Relaxed structures: Fm-3m KF(100) on Pnma SrCO3(101)

4 cells of KF(100) on 1 of SrCO3(101), with [001] along [010]; the film is strained by −2.6% and −3.2% in the plane and +1.2% along its normal. The learned potential PET-MAD placed the film on the substrate, for up to three pairs of terminations. DFT then relaxed up to 6 Å on each side of the interface, with the rest of the substrate held and the rest of the film rigid, and the same atoms of each slab alone.

The interface (16 C, 28 F, 28 K, 48 O and 16 Sr atoms), relaxed in r2SCAN+rVV10:
136
Lattice="5.1074 0 0 0 10.2787 0 0 0 50.4" pbc="T T F"
O 2.699 10.059 6.917
O 4.949 10.053 6.922
C 3.825 0.295 7.238
Sr 1.27 1.914 7.4
O 0.164 4.204 7.745
O 2.385 4.184 7.771
O 3.827 1.422 7.899
C 1.277 4.77 8.02
Sr 1.274 8.334 8.057
O 1.282 5.925 8.628
O 3.829 7.765 8.756
Sr 3.829 5.321 9.54
C 3.829 8.764 9.561
O 1.277 1.886 9.834
O 2.717 9.292 9.941
O 4.94 9.289 9.945
Sr 3.83 1.368 10.5
C 1.278 3.012 10.467
O 2.391 3.546 10.817
O 0.164 3.553 10.805
O 2.717 6.633 11.694
O 4.944 6.63 11.699
Sr 1.277 8.806 12.028
C 3.831 7.151 12.079
O 0.158 0.875 12.565
O 2.395 0.875 12.565
Sr 1.277 4.817 12.837
O 3.831 8.241 12.77
C 1.277 1.408 12.938
O 3.831 4.31 13.62
O 1.277 2.426 13.73
C 3.831 5.328 14.412
Sr 3.831 1.919 14.513
O 1.277 8.774 14.58
O 2.712 5.861 14.785
O 4.949 5.861 14.785
Sr 3.831 8.209 15.322
C 1.277 9.864 15.271
O 0.158 0.116 15.646
O 2.395 0.116 15.646
O 2.712 3.217 16.541
O 4.949 3.217 16.541
C 3.831 3.748 16.916
Sr 1.277 5.403 16.865
O 0.158 7.751 17.402
O 2.395 7.751 17.402
O 3.831 4.838 17.607
Sr 1.277 1.415 17.675
C 1.277 8.283 17.775
O 3.831 0.907 18.457
O 1.277 9.302 18.568
C 3.831 1.925 19.249
Sr 3.831 8.794 19.35
O 1.277 5.37 19.417
O 2.712 2.458 19.622
O 4.949 2.458 19.622
C 1.277 6.452 20.121
Sr 3.831 4.814 20.155
O 0.163 6.977 20.5
O 2.391 6.976 20.5
O 2.714 10.07 21.383
O 4.948 10.069 21.383
C 3.831 0.333 21.716
Sr 1.277 1.993 21.688
O 0.166 4.345 22.245
O 2.39 4.344 22.246
O 3.831 1.466 22.336
C 1.278 4.862 22.639
Sr 1.278 8.275 22.614
O 3.832 7.717 23.38
O 1.278 5.85 23.465
C 3.831 8.765 24.147
Sr 3.832 5.329 24.17
O 1.278 1.783 24.366
O 2.718 9.293 24.509
O 4.945 9.294 24.508
Sr 3.832 1.331 24.794
C 1.278 2.967 24.924
O 0.155 3.518 25.187
O 2.401 3.518 25.188
F 3.832 5.866 26.571
K 1.278 5.556 27.092
F 3.832 0.77 27.157
K 3.831 8.354 27.178
K 1.278 0.424 27.289
K 3.832 3.357 27.565
F 1.278 8.127 27.581
F 1.278 2.972 27.782
K 3.83 0.625 30.008
F 1.276 5.678 30.007
F 3.83 8.33 30.03
F 1.276 0.531 30.073
K 3.83 5.787 30.106
K 1.276 8.257 30.098
K 1.277 3.113 30.22
F 3.83 3.226 30.172
K 1.277 0.593 32.775
F 3.831 0.593 32.775
F 1.277 3.163 32.775
K 3.831 3.163 32.775
K 1.277 5.732 32.775
F 3.831 5.732 32.775
F 1.277 8.302 32.775
K 3.831 8.302 32.775
F 1.277 0.593 35.445
K 3.831 0.593 35.445
K 1.277 3.163 35.445
F 3.831 3.163 35.445
F 1.277 5.732 35.445
K 3.831 5.732 35.445
K 1.277 8.302 35.445
F 3.831 8.302 35.445
K 1.277 0.593 38.115
F 3.831 0.593 38.115
F 1.277 3.163 38.115
K 3.831 3.163 38.115
K 1.277 5.732 38.115
F 3.831 5.732 38.115
F 1.277 8.302 38.115
K 3.831 8.302 38.115
F 1.283 0.6 40.796
K 3.839 0.6 40.789
K 1.285 3.17 40.789
F 3.837 3.169 40.796
F 1.283 5.739 40.796
K 3.839 5.74 40.789
K 1.285 8.309 40.789
F 3.837 8.309 40.796
F 3.829 0.593 43.441
F 1.275 3.162 43.441
F 3.829 5.732 43.441
F 1.275 8.302 43.441
K 1.276 0.593 43.464
K 3.83 3.163 43.464
K 1.276 5.732 43.464
K 3.83 8.302 43.464

The strained slab of Fm-3m KF(100) alone (28 F and 28 K atoms), relaxed in r2SCAN+rVV10:
56
Lattice="5.1074 0 0 0 10.2787 0 0 0 30.24" pbc="T T F"
K 1.27 0.598 7.095
F 3.823 0.597 7.123
F 1.273 3.166 7.119
K 3.827 3.166 7.101
K 1.278 5.734 7.102
F 3.832 5.734 7.127
F 1.27 8.303 7.123
K 3.827 8.307 7.102
F 1.267 0.601 9.777
K 3.824 0.599 9.787
K 1.274 3.17 9.784
F 3.826 3.169 9.777
F 1.281 5.74 9.777
K 3.836 5.74 9.788
K 1.278 8.306 9.784
F 3.829 8.309 9.777
K 1.278 0.597 12.456
F 3.831 0.597 12.456
F 1.278 3.166 12.456
K 3.831 3.166 12.456
K 1.278 5.736 12.456
F 3.831 5.736 12.456
F 1.278 8.306 12.456
K 3.831 8.306 12.456
F 1.278 0.597 15.126
K 3.831 0.597 15.126
K 1.278 3.166 15.126
F 3.831 3.166 15.126
F 1.278 5.736 15.126
K 3.831 5.736 15.126
K 1.278 8.306 15.126
F 3.831 8.306 15.126
K 1.278 0.597 17.797
F 3.831 0.597 17.797
F 1.278 3.166 17.797
K 3.831 3.166 17.797
K 1.278 5.736 17.797
F 3.831 5.736 17.797
F 1.278 8.306 17.797
K 3.831 8.306 17.797
F 1.284 0.603 20.477
K 3.84 0.604 20.47
K 1.286 3.174 20.47
F 3.838 3.173 20.477
F 1.284 5.743 20.477
K 3.84 5.743 20.47
K 1.286 8.313 20.47
F 3.838 8.312 20.477
K 1.277 0.597 23.145
F 3.83 0.596 23.122
F 1.276 3.166 23.122
K 3.83 3.166 23.145
K 1.277 5.736 23.145
F 3.83 5.736 23.122
F 1.276 8.305 23.122
K 3.83 8.306 23.145
